Relaxed point defects in CdZr2In2S8 (Imm2)

Each is one defect in a periodic cell, named by the atoms that it adds and removes. Nearby atoms may have rearranged, and its site needn't be the most stable one. Unless it was free, the lattice is the bulk crystal's, which may come from another functional.

One interstitial Cu atom (Cd4CuIn8S32Zr8), relaxed in r2SCAN+rVV10 with the lattice free:
53
Lattice="-7.4516 -7.5543 0.0001 -7.4516 7.5543 -0.0001 22.3549 0.0001 -10.8524" pbc="T T T"
Zr 9.386 -3.734 -9.665
Zr 12.973 -3.734 -9.665
Zr 9.388 3.816 -9.666
Zr 12.971 3.816 -9.666
S 11.179 -5.501 -9.49
S 7.444 -1.989 -9.463
S 14.915 -1.989 -9.463
S 11.179 -1.887 -9.47
S 11.179 1.971 -9.468
S 7.446 2.071 -9.463
S 14.913 2.071 -9.463
S 11.179 5.585 -9.49
Cu 11.179 0.044 -8.158
S 5.738 -3.749 -6.994
S 9.169 -3.721 -6.995
S 5.738 3.833 -6.995
S 9.169 3.805 -6.995
In 7.459 -5.672 -6.762
In 7.448 -1.799 -6.763
S 1.816 0.042 -6.781
S 5.64 0.042 -6.781
S 9.331 0.041 -6.761
S 13.028 0.041 -6.761
In 7.448 1.883 -6.762
In 7.459 5.756 -6.763
Cd 3.728 -3.736 -5.507
Cd 3.728 3.82 -5.507
Zr 1.767 0.041 -4.271
Zr 5.688 0.041 -4.271
Zr -5.655 0.042 -4.199
Zr -1.792 0.042 -4.199
S 0.015 -5.723 -4.092
S -0.012 -1.748 -4.093
S 3.728 -1.692 -4.055
S -0.011 1.831 -4.092
S 3.728 1.775 -4.056
S 0.016 5.806 -4.093
S -3.724 -1.708 -4.028
S -3.724 1.792 -4.028
S -9.458 0.042 -1.584
S -5.424 0.042 -1.56
S -2.024 0.042 -1.56
S 2.011 0.042 -1.584
In -3.724 -5.576 -1.367
In -3.724 5.66 -1.365
S -5.558 -3.759 -1.316
S -1.89 -3.759 -1.316
In -3.724 -1.93 -1.314
In -3.724 2.013 -1.315
S -5.558 3.841 -1.315
S -1.889 3.841 -1.315
Cd -7.452 0.041 -0.097
Cd 0.004 0.041 -0.097
